Relaxed structures from a DFT study of O on P's site in GaP (F-43m)

They can include metastable forms and reference structures, such as a clean host or a free molecule. Learned potentials proposed many of the starting structures, and made any amorphous part.

A periodic cell (Ga128OP127, charge +1), relaxed in DD-r2SCAN (10.7% exact exchange):
256
Lattice="-10.888 10.888 10.888 10.888 -10.888 10.888 10.888 10.888 -10.888" pbc="T T T"
Ga 10.89 8.17 -8.165
P 6.806 6.808 -6.801
P 12.252 6.808 -6.805
P 9.523 9.528 -6.808
P 6.804 12.251 -6.806
Ga 16.333 5.44 -5.442
Ga 10.887 5.457 -5.444
Ga 8.166 8.17 -5.442
Ga 5.445 10.891 -5.442
Ga 10.886 10.887 -5.445
P 6.797 4.091 -4.074
P 12.248 4.092 -4.083
P 4.081 6.807 -4.08
P 9.526 6.808 -4.079
P 6.805 9.529 -4.081
P 12.247 9.525 -4.084
P 4.095 12.26 -4.08
P 4.083 17.69 -4.084
Ga 5.44 2.719 -2.716
Ga 10.909 2.731 -2.717
Ga 2.722 5.441 -2.721
Ga 8.169 5.447 -2.716
Ga 13.612 5.451 -2.719
Ga 5.446 8.165 -2.721
Ga 10.885 8.169 -2.714
Ga 2.729 10.891 -2.725
Ga 8.166 10.887 -2.718
Ga 5.464 13.626 -2.721
Ga 2.722 16.329 -2.721
P 4.083 4.086 -1.353
P 9.53 4.075 -1.361
P 14.962 4.069 -1.37
P 1.359 6.802 -1.361
P 6.802 6.804 -1.353
P 12.247 6.805 -1.358
P 4.085 9.528 -1.361
P 1.364 12.25 -1.364
P 6.807 12.251 -1.357
P 4.09 14.974 -1.36
P 1.363 17.695 -1.362
P 1.363 1.372 -1.348
P 9.516 9.524 -1.348
Ga 0.001 0.003 0.002
Ga 5.447 -0.002 0.002
Ga 10.887 0 0.002
Ga 2.722 2.738 0.02
Ga 8.168 2.72 0.005
Ga 13.608 2.672 -0.045
Ga 19.049 2.719 -0.002
Ga 0.001 5.442 0.004
Ga 5.44 5.447 0.011
Ga 10.889 5.44 0.002
Ga 16.328 5.433 -0.003
Ga 2.724 8.163 -0.007
Ga 8.149 8.166 0.02
Ga 5.445 10.886 0.004
Ga 10.885 10.886 0.002
Ga 2.727 13.607 -0.003
P 12.252 4.05 1.332
P 1.363 -1.36 1.362
P -1.363 1.363 1.361
P 4.086 1.363 1.364
P 9.529 1.358 1.361
P 14.965 1.352 1.354
P 1.364 4.113 1.394
P 6.804 4.083 1.364
P 17.692 4.081 1.361
P -1.358 6.805 1.369
P 4.074 6.814 1.376
P 9.525 6.801 1.364
P 14.971 6.797 1.359
P 1.36 9.528 1.352
P 6.775 9.523 1.394
P 12.247 9.525 1.362
P 4.082 12.245 1.369
P 1.369 14.979 1.353
P -1.358 17.696 1.362
Ga 10.89 -2.72 2.725
Ga 16.334 -2.718 2.728
Ga 2.725 -0.001 2.723
Ga 8.167 -0.002 2.721
Ga 13.607 -0.003 2.725
Ga 19.049 0.002 2.717
Ga 0.002 2.723 2.724
Ga 5.441 2.727 2.726
Ga 10.89 2.72 2.721
Ga 16.329 2.719 2.718
Ga -2.72 5.439 2.724
Ga 8.161 5.446 2.726
Ga 13.61 5.424 2.706
Ga 0.021 8.161 2.713
Ga 10.888 8.162 2.723
Ga 2.727 10.867 2.713
Ga 8.164 10.886 2.724
Ga -0.021 13.641 2.691
Ga 5.448 13.608 2.724
Ga 2.727 16.335 2.726
Ga 2.72 5.489 2.772
Ga 5.398 8.167 2.772
P 12.247 -4.083 4.087
P 4.095 -1.364 4.072
P 9.526 -1.362 4.085
P 14.971 -1.359 4.087
P 1.362 1.36 4.083
P 6.804 1.362 4.081
P 12.25 1.361 4.085
P -1.359 4.084 4.086
P 4.077 4.09 4.092
P 9.526 4.084 4.081
P 14.974 4.08 4.081
P -4.076 6.805 4.087
P 6.797 6.81 4.092
P 12.251 6.793 4.072
P -1.386 9.505 4.059
P 9.528 9.526 4.083
P 6.804 12.246 4.086
P 1.382 12.274 4.059
P -1.364 14.983 4.081
P 4.082 14.963 4.087
P 1.356 6.88 4.17
P 4.007 9.531 4.17
Ga -0.234 11.122 5.21
Ga 10.885 -5.446 5.446
Ga 16.325 -5.438 5.442
Ga 2.729 -2.719 5.442
Ga 8.166 -2.726 5.445
Ga 13.608 -2.721 5.446
Ga 5.445 -0.002 5.441
Ga 10.886 0.002 5.445
Ga -2.721 2.723 5.446
Ga 2.719 2.719 5.447
Ga 8.161 2.727 5.442
Ga 13.613 2.721 5.445
Ga -5.441 5.442 5.446
Ga -0.001 5.442 5.444
Ga 10.889 5.442 5.441
Ga 5.43 5.458 5.446
Ga 8.168 8.168 5.447
Ga 13.606 8.159 5.442
Ga 5.446 10.888 5.444
Ga -2.754 13.641 5.424
Ga 8.164 13.608 5.446
Ga -2.731 8.161 5.466
Ga 2.727 13.619 5.466
Ga 2.63 8.257 5.66
P 12.247 -6.806 6.807
P 4.085 -4.083 6.804
P 9.516 -4.095 6.808
P 6.805 -1.363 6.804
P 12.247 -1.36 6.807
P -1.362 1.36 6.806
P 4.083 1.358 6.803
P 9.523 1.364 6.804
P -4.051 4.113 6.809
P 1.364 4.085 6.808
P 6.795 4.092 6.805
P 12.251 4.082 6.804
P 4.072 6.815 6.841
P 9.53 6.805 6.803
P -1.274 6.88 6.801
P -4.092 9.528 6.805
P 6.803 9.524 6.808
P -6.809 12.25 6.809
P 4.007 12.162 6.801
P -1.386 12.274 6.827
P 6.775 14.938 6.809
O 1.594 9.293 7.039
Ga 0.215 8.257 8.075
Ga 2.63 10.672 8.075
Ga 10.888 -8.167 8.17
Ga 8.149 -5.464 8.167
Ga 5.446 -2.723 8.167
Ga 10.885 -2.729 8.163
Ga 2.72 -0.001 8.165
Ga 8.166 -0.002 8.162
Ga 0.002 2.719 8.164
Ga 5.446 2.716 8.162
Ga 10.89 2.721 8.162
Ga 2.738 5.42 8.183
Ga 8.171 5.441 8.162
Ga -2.672 5.489 8.165
Ga 5.467 8.149 8.183
Ga -5.452 8.163 8.169
Ga 10.889 8.168 8.165
Ga -8.17 10.891 8.174
Ga -2.731 10.867 8.172
Ga 8.168 10.885 8.164
Ga 5.398 13.56 8.165
P 9.525 -6.808 9.531
P 6.802 -4.091 9.528
P 4.081 -1.364 9.526
P 9.526 -1.365 9.524
P 1.359 1.358 9.527
P 6.806 1.357 9.524
P -1.353 4.09 9.522
P 4.093 4.067 9.538
P 9.53 4.082 9.524
P -4.069 6.814 9.518
P 1.396 6.815 9.517
P 6.82 6.795 9.538
P -6.805 9.528 9.53
P -1.274 9.531 9.452
P 4.072 9.492 9.517
P 9.53 9.529 9.527
P -4.076 12.245 9.527
P 1.356 12.162 9.452
P 6.797 12.24 9.522
Ga -2.672 8.167 10.843
Ga 2.722 -2.723 10.891
Ga 8.169 -2.728 10.885
Ga 5.437 0.002 10.882
Ga 10.887 0 10.876
Ga -2.719 2.727 10.886
Ga 2.717 2.716 10.891
Ga 8.16 2.728 10.877
Ga -5.434 5.447 10.885
Ga 5.447 5.44 10.892
Ga 0.001 5.458 10.875
Ga 10.885 5.45 10.882
Ga 2.738 8.149 10.912
Ga -8.166 8.165 10.891
Ga 8.171 8.17 10.891
Ga 5.43 10.886 10.875
P 6.797 -1.37 12.241
P -1.364 1.362 12.249
P 9.524 1.363 12.237
P -4.081 4.083 12.249
P 1.36 4.092 12.24
P -6.798 6.804 12.247
P -1.353 6.81 12.242
P -4.051 9.523 12.22
P 1.364 9.524 12.247
P 6.795 9.527 12.24
P 4.079 1.357 12.25
P 6.807 4.081 12.252
P 4.093 6.795 12.265
Ga 5.44 -2.728 13.614
Ga 2.717 -0.002 13.611
Ga 8.134 0.021 13.579
Ga -0.003 2.727 13.605
Ga 5.432 2.728 13.605
Ga -2.719 5.446 13.606
Ga 2.717 5.441 13.616
Ga 8.16 5.455 13.605
Ga -5.424 8.166 13.594
P 4.079 -1.365 14.971
P 1.359 1.364 14.968
P 6.793 1.363 14.969
P -1.364 4.084 14.97
P 4.079 4.082 14.975
P -4.081 6.801 14.969
Ga 0 0.002 16.331
Ga 5.431 0 16.332
Ga 2.717 2.721 16.334
P 1.362 -1.36 17.692
P -1.36 1.361 17.694

A periodic cell (Ga128OP127, net moment 1 μB), relaxed in DD-r2SCAN (10.7% exact exchange):
256
Lattice="-10.888 10.888 10.888 10.888 -10.888 10.888 10.888 10.888 -10.888" pbc="T T T"
P 9.531 12.239 -9.531
Ga 8.167 10.887 -8.166
P 9.531 9.523 -6.815
P 6.803 12.25 -6.804
Ga 8.169 8.168 -5.451
Ga 10.893 5.45 -5.448
Ga 5.441 10.895 -5.439
Ga 10.884 10.889 -5.446
Ga 8.153 13.616 -5.438
Ga 5.39 16.34 -5.391
P 4.093 6.802 -4.094
P 9.527 6.807 -4.086
P 14.971 6.802 -4.084
P 6.803 9.529 -4.086
P 12.245 9.528 -4.084
P 4.075 12.258 -4.077
P 9.519 12.253 -4.083
P 6.789 14.982 -4.072
Ga 2.726 5.444 -2.727
Ga 8.166 5.445 -2.725
Ga 13.614 5.438 -2.722
Ga 5.444 8.167 -2.725
Ga 10.882 8.171 -2.722
Ga 2.719 10.889 -2.72
Ga 8.145 10.907 -2.721
Ga 5.39 13.663 -2.713
P 6.815 1.371 -1.363
P 4.083 4.082 -1.364
P 9.532 4.088 -1.364
P 14.982 4.072 -1.364
P 1.363 6.802 -1.358
P 6.804 6.806 -1.363
P 12.251 6.808 -1.364
P 4.083 9.527 -1.361
P 9.515 9.538 -1.364
P 6.772 12.28 -1.364
P 3.996 15.051 -1.357
Ga 5.458 0.015 0.01
Ga 2.722 2.722 0.001
Ga 8.173 2.729 -0.002
Ga 13.613 2.72 -0.002
Ga 19.057 2.715 0.003
Ga -0.006 5.444 0.005
Ga 5.442 5.445 -0.003
Ga 10.891 5.448 -0.002
Ga 16.332 5.44 0.001
Ga 2.723 8.166 0.002
Ga 8.164 8.169 -0.002
Ga 0.002 10.889 -0.003
Ga 5.441 10.893 -0.001
Ga 10.884 10.888 0.001
Ga 2.72 13.617 -0.001
Ga 8.158 13.613 0.003
P 1.364 15.051 1.275
P 6.812 -1.357 1.365
P 12.249 -1.359 1.363
P 1.384 -1.346 1.376
P 4.087 1.369 1.365
P 9.529 1.36 1.357
P 14.974 1.362 1.362
P 1.357 4.082 1.362
P 6.804 4.085 1.357
P 12.251 4.083 1.358
P 17.691 4.079 1.363
P -1.373 6.802 1.372
P 4.084 6.805 1.363
P 9.527 6.808 1.358
P 1.36 9.527 1.362
P 6.805 9.531 1.362
P 9.523 12.248 1.363
P -1.356 12.258 1.354
P 4.079 12.254 1.358
P 6.794 14.976 1.357
Ga 5.458 -2.712 2.737
Ga 2.731 0.015 2.737
Ga 8.171 0.001 2.723
Ga 13.611 0.002 2.724
Ga -0.004 2.72 2.723
Ga 5.444 2.728 2.723
Ga 10.89 2.718 2.715
Ga 16.329 2.726 2.729
Ga -2.743 5.445 2.741
Ga 2.718 5.445 2.721
Ga 8.161 5.447 2.715
Ga 13.607 5.446 2.723
Ga -0.004 8.167 2.723
Ga 5.445 8.168 2.724
Ga 10.89 8.163 2.723
Ga -2.718 10.895 2.72
Ga 2.721 10.893 2.72
Ga 8.17 10.885 2.729
Ga 5.443 13.611 2.722
Ga 0.008 13.663 2.668
Ga -2.67 16.34 2.668
Ga 2.728 16.349 2.705
Ga 0.016 19.061 2.705
P 6.815 -4.085 4.093
P 4.087 -1.357 4.091
P 9.529 -1.365 4.082
P 14.974 -1.36 4.084
P 1.358 1.371 4.093
P 6.801 1.358 4.08
P 12.248 1.365 4.087
P -1.369 4.083 4.087
P 4.078 4.085 4.082
P 9.515 4.072 4.066
P 14.963 4.089 4.093
P -4.116 6.802 4.115
P 1.358 6.806 4.083
P 6.808 6.805 4.087
P 12.245 6.801 4.087
P -1.365 9.529 4.082
P 4.083 9.531 4.084
P 9.532 9.52 4.093
P 6.805 12.248 4.084
P -4.083 12.25 4.082
P 1.357 12.28 4.051
P -1.35 14.982 4.068
P 4.078 14.976 4.073
P -4.052 17.69 4.051
P 1.364 17.696 4.077
Ga 2.722 -2.721 5.444
Ga 13.613 -2.724 5.443
Ga 10.89 -0.007 5.44
Ga 8.159 2.716 5.438
Ga -0.004 5.445 5.445
Ga 5.436 5.447 5.44
Ga 10.869 5.425 5.424
Ga -2.73 8.168 5.448
Ga 2.72 8.169 5.443
Ga -5.445 10.888 5.445
Ga 0 10.907 5.424
Ga 5.45 10.885 5.449
Ga -2.716 13.616 5.432
Ga 2.724 13.613 5.437
Ga -5.426 16.333 5.424
Ga 5.444 16.328 5.442
Ga 8.173 -2.725 5.451
Ga 5.444 0.001 5.45
Ga 2.719 2.729 5.451
Ga 13.605 2.73 5.452
Ga 8.173 8.162 5.452
Ga 13.608 8.164 5.451
Ga 10.896 10.834 5.497
Ga 8.172 13.597 5.45
P 9.532 -4.086 6.811
P 6.804 -1.365 6.808
P 12.251 -1.364 6.806
P 9.515 1.344 6.794
P 4.078 1.36 6.808
P 1.357 4.088 6.811
P 6.787 4.072 6.794
P 12.216 4.081 6.803
P -1.365 6.807 6.805
P 4.08 6.808 6.806
P 9.524 6.773 6.803
P -4.094 9.523 6.81
P 1.357 9.538 6.794
P 6.814 9.52 6.811
P -6.81 12.239 6.81
P 4.085 12.248 6.802
P 9.538 12.234 6.816
P -1.362 12.253 6.798
P -4.08 14.971 6.798
P 1.362 14.971 6.802
P 6.808 14.963 6.805
P 14.884 6.809 6.885
P 12.252 9.441 6.885
Ga 10.869 2.701 8.147
Ga 8.145 5.425 8.147
Ga 10.893 -8.17 8.172
Ga 8.166 -5.447 8.167
Ga 5.442 -2.726 8.167
Ga 10.891 -2.724 8.17
Ga 2.718 -0.001 8.167
Ga 8.161 -0.007 8.169
Ga -0.004 2.723 8.167
Ga 5.436 2.718 8.169
Ga 2.719 5.448 8.17
Ga -2.727 5.45 8.172
Ga -5.462 8.173 8.183
Ga -0.001 8.171 8.161
Ga 5.444 8.163 8.168
Ga 8.218 10.834 8.175
Ga -8.16 10.871 8.183
Ga -2.724 10.889 8.162
Ga 2.722 10.888 8.163
Ga -5.444 13.608 8.162
Ga 0 13.611 8.163
Ga 5.462 13.59 8.167
Ga 13.385 5.529 8.251
Ga 10.972 7.942 8.251
O 11.91 6.467 9.189
P 9.527 -6.808 9.529
P 6.804 -4.086 9.528
P 4.084 -1.359 9.527
P 9.527 -1.364 9.53
P 1.358 1.361 9.528
P 6.808 1.364 9.527
P 12.245 1.364 9.524
P -1.365 4.083 9.529
P 4.08 4.083 9.53
P 9.524 4.081 9.495
P -4.09 6.808 9.531
P 1.358 6.808 9.53
P 6.808 6.801 9.524
P 9.607 9.441 9.531
P -1.362 9.528 9.524
P 4.082 9.528 9.527
P -9.524 12.243 9.531
P 1.361 12.249 9.525
P 6.836 12.217 9.524
P -6.791 9.542 9.551
Ga 10.972 5.529 10.664
Ga 2.723 -2.721 10.888
Ga 8.164 -2.724 10.892
Ga 5.445 0.002 10.89
Ga 2.72 2.72 10.892
Ga 8.173 2.73 10.884
Ga -0.001 5.438 10.893
Ga 5.444 5.446 10.885
Ga -5.462 5.461 10.895
Ga -8.157 8.176 10.898
Ga -2.723 8.167 10.889
Ga 2.721 8.168 10.89
Ga 8.172 8.164 10.887
Ga -10.872 10.871 10.895
Ga 0 10.887 10.885
Ga 5.449 10.886 10.888
P 4.083 -4.084 12.249
P 1.36 -1.36 12.249
P 6.814 4.089 12.242
P -1.362 6.802 12.25
P 4.082 6.804 12.25
P 9.607 6.809 12.163
P 6.81 9.524 12.246
P 6.805 -1.36 12.253
P 4.083 1.362 12.253
P 1.357 4.072 12.26
P -6.791 6.829 12.264
Ga 5.441 -2.723 13.616
Ga 2.721 -0.002 13.616
Ga 0 2.702 13.629
Ga 5.45 2.726 13.608
Ga -2.724 5.44 13.611
Ga 2.722 5.44 13.611
Ga 0 8.162 13.609
Ga 5.449 8.165 13.608
P 4.079 -1.364 14.976
P 1.357 1.329 15.003
P -1.362 4.075 14.975
P 4.085 4.079 14.97
P 1.361 6.802 14.971
Ga 2.724 2.715 16.336
Ga 0 5.441 16.333
P 1.362 4.08 17.693

A periodic cell (Ga128OP127, charge -1), relaxed in DD-r2SCAN (10.7% exact exchange):
256
Lattice="-10.888 10.888 10.888 10.888 -10.888 10.888 10.888 10.888 -10.888" pbc="T T T"
P 9.535 9.522 -6.828
P 6.8 12.249 -6.801
Ga 8.178 8.167 -5.463
Ga 13.604 8.167 -5.459
Ga 5.445 10.88 -5.445
Ga 8.151 13.615 -5.435
Ga 5.369 16.338 -5.369
P 6.822 4.097 -4.096
P 4.099 6.801 -4.1
P 9.538 6.809 -4.095
P 14.963 6.799 -4.095
P 6.812 9.519 -4.091
P 9.521 12.248 -4.084
P 6.784 14.972 -4.067
P 3.966 17.666 -3.967
Ga 5.457 2.746 -2.728
Ga 13.611 5.437 -2.726
Ga 8.18 5.453 -2.728
Ga 5.452 8.159 -2.727
Ga 10.891 8.17 -2.725
Ga 2.72 10.869 -2.722
Ga 8.159 10.89 -2.722
Ga 5.413 13.614 -2.717
P 1.365 1.364 -1.356
P 6.823 1.394 -1.364
P 12.25 1.361 -1.363
P 4.087 4.094 -1.361
P 9.541 4.094 -1.364
P 14.976 4.074 -1.364
P 6.815 6.806 -1.36
P 12.252 6.804 -1.363
P 4.089 9.514 -1.36
P 9.526 9.529 -1.36
P 6.789 12.25 -1.36
P 4.035 14.967 -1.351
Ga 2.447 19.224 -0.274
Ga -0.028 0.035 0.036
Ga 5.465 0.042 0.004
Ga 10.884 0.002 -0.001
Ga 2.718 2.729 -0.003
Ga 8.18 2.74 0.001
Ga 13.612 2.719 0.003
Ga 5.45 5.448 0.004
Ga 10.896 5.448 0.007
Ga 16.317 5.448 0.005
Ga 2.729 8.157 0.008
Ga 8.177 8.161 0.008
Ga 13.601 8.167 0.007
Ga -0.001 10.869 -0.001
Ga 5.454 10.869 0.008
Ga 2.729 13.567 0.008
Ga 8.144 13.616 0.006
Ga 5.371 16.372 -0.001
P -1.246 17.666 1.245
P 3.917 17.791 1.196
P 1.37 14.967 1.314
P 6.764 14.99 1.344
P 6.794 -1.355 1.354
P 1.363 -1.277 1.395
P -1.379 1.404 1.379
P 4.089 1.387 1.368
P 9.525 1.364 1.363
P 14.978 1.356 1.361
P 1.36 4.094 1.366
P 6.814 4.095 1.367
P 12.252 4.08 1.367
P 17.678 4.093 1.368
P -1.379 6.801 1.378
P 4.101 6.809 1.38
P 9.538 6.805 1.373
P 14.958 6.805 1.372
P 1.361 9.514 1.368
P 6.82 9.518 1.376
P 4.092 12.221 1.371
P 9.515 12.25 1.369
Ga -2.648 16.338 2.648
Ga 2.72 16.372 2.649
Ga 2.725 0.042 2.744
Ga 8.157 -0.004 2.718
Ga 13.613 -0.014 2.71
Ga 19.054 0.007 2.719
Ga -0.007 2.746 2.736
Ga 5.447 2.737 2.726
Ga 10.885 2.724 2.731
Ga 16.325 2.727 2.732
Ga 2.725 5.448 2.729
Ga 8.172 5.447 2.74
Ga 13.595 5.448 2.743
Ga -0.006 8.159 2.731
Ga 10.897 8.164 2.747
Ga -2.724 10.88 2.724
Ga 2.729 10.869 2.733
Ga 8.181 10.874 2.749
Ga 0.004 13.614 2.692
Ga 5.442 13.608 2.721
Ga 0.024 19.065 2.677
Ga 5.478 8.156 2.757
P 4.065 14.99 4.043
P -4.037 17.686 4.036
P 4.075 -1.355 4.073
P 9.517 -1.377 4.068
P 14.979 -1.371 4.074
P 12.244 1.334 4.068
P 1.357 1.394 4.102
P 6.801 1.361 4.08
P -1.375 4.097 4.101
P 4.088 4.095 4.093
P 9.531 4.087 4.096
P 14.958 4.08 4.098
P -4.131 6.798 4.13
P 1.361 6.806 4.094
P 6.856 6.814 4.135
P 12.243 6.799 4.114
P -1.37 9.519 4.091
P 4.097 9.518 4.099
P 9.542 9.514 4.12
P -4.08 12.249 4.079
P 1.361 12.249 4.068
P 6.808 12.247 4.087
P -1.346 14.972 4.064
P 1.363 17.696 4.059
Ga 8.129 -2.733 5.408
Ga 13.615 -2.73 5.434
Ga -0.003 0.002 5.433
Ga 5.439 -0.004 5.436
Ga 10.881 -0.026 5.431
Ga 8.162 2.72 5.441
Ga 13.602 2.688 5.428
Ga -0.001 10.89 5.438
Ga -2.714 13.615 5.43
Ga 2.727 13.616 5.423
Ga 0.012 16.336 5.427
Ga 5.433 16.329 5.42
Ga 2.722 2.74 5.459
Ga 5.461 5.447 5.451
Ga -0.007 5.453 5.459
Ga 10.847 5.469 5.499
Ga -2.742 8.167 5.457
Ga 2.729 8.161 5.456
Ga 13.594 8.17 5.49
Ga 10.912 10.834 5.514
Ga 5.47 10.874 5.461
Ga 8.174 13.597 5.453
Ga 8.275 8.117 5.554
P 12.245 -6.798 6.8
P 9.505 -4.082 6.784
P 1.36 -1.358 6.798
P 6.789 -1.377 6.796
P 12.248 -1.377 6.798
P 9.506 1.318 6.785
P 14.966 1.345 6.803
P 4.084 1.364 6.804
P 12.208 4.008 6.76
P 1.357 4.094 6.82
P 6.817 4.087 6.81
P -1.374 6.809 6.817
P 4.094 6.805 6.817
P -4.107 9.522 6.814
P 1.361 9.529 6.805
P 6.841 9.514 6.821
P -1.363 12.248 6.8
P -6.788 12.292 6.788
P 4.09 12.25 6.794
P 1.363 14.968 6.795
P 6.799 14.97 6.793
P 12.268 9.476 6.907
P 9.701 6.874 6.98
Ga 10.862 2.668 8.141
Ga 8.22 5.469 8.126
Ga -8.131 10.923 8.139
Ga 10.896 -8.166 8.175
Ga 8.157 -5.445 8.158
Ga 13.615 -5.441 8.157
Ga 5.43 -2.732 8.161
Ga 10.877 -2.733 8.156
Ga 2.72 0.002 8.163
Ga 8.152 -0.026 8.16
Ga -0.006 2.721 8.169
Ga 5.452 2.724 8.164
Ga 13.406 5.349 8.245
Ga -2.74 5.448 8.179
Ga 2.728 5.448 8.175
Ga -5.49 8.177 8.191
Ga -0.004 8.17 8.17
Ga 5.468 8.164 8.176
Ga 8.235 10.834 8.191
Ga -2.734 10.89 8.164
Ga 2.729 10.891 8.162
Ga 0.002 13.609 8.161
Ga 5.46 13.595 8.165
Ga 11.475 8.048 8.754
O 11.965 6.092 9.244
P 9.521 -6.798 9.524
P 6.794 -4.087 9.526
P 12.247 -4.085 9.526
P 4.072 -1.369 9.526
P 9.519 -1.377 9.527
P 6.789 1.334 9.523
P 12.243 1.336 9.522
P 1.358 1.361 9.529
P 9.481 4.008 9.487
P -1.372 4.08 9.53
P 4.088 4.08 9.531
P -4.108 6.808 9.53
P 1.358 6.804 9.531
P 6.835 6.799 9.522
P -1.369 9.53 9.527
P 4.092 9.53 9.523
P 9.628 9.476 9.547
P -6.772 9.611 9.53
P 6.836 12.23 9.522
Ga 10.966 5.349 10.685
Ga 8.153 -8.15 10.89
Ga 10.878 -5.441 10.894
Ga 8.155 -2.73 10.893
Ga -0.005 0.003 10.896
Ga 5.431 -0.014 10.892
Ga 2.724 2.719 10.891
Ga 8.149 2.688 10.881
Ga -0.005 5.437 10.89
Ga 5.464 5.448 10.874
Ga -2.738 8.167 10.883
Ga 2.728 8.167 10.88
Ga 8.211 8.17 10.873
Ga 5.462 10.886 10.885
P 9.524 1.345 12.245
P 6.819 4.08 12.237
P -1.374 6.799 12.242
P 4.093 6.805 12.237
P 1.359 9.519 12.239
P 6.826 9.519 12.24
P 1.356 -1.358 12.259
P 6.795 -1.371 12.258
P 4.082 1.356 12.257
P 1.357 4.074 12.255
Ga -5.539 8.163 13.516
Ga 8.134 -5.438 13.64
Ga 5.429 -2.724 13.629
Ga 2.718 -0.002 13.629
Ga -0.002 2.707 13.627
Ga 5.453 2.727 13.604
Ga -2.747 5.441 13.6
Ga 2.726 5.448 13.596
Ga -0.006 8.156 13.597
Ga 5.462 8.164 13.596
P -4.14 6.815 14.915
P 4.073 -1.369 14.993
P 1.355 1.342 15.003
P -1.374 4.082 14.966
P 4.089 4.093 14.957
P 1.359 6.801 14.961
Ga 5.44 0.007 16.333
Ga 2.723 2.738 16.32
Ga -0.009 5.443 16.324
Ga 5.473 5.45 16.301
P -1.348 1.353 17.707
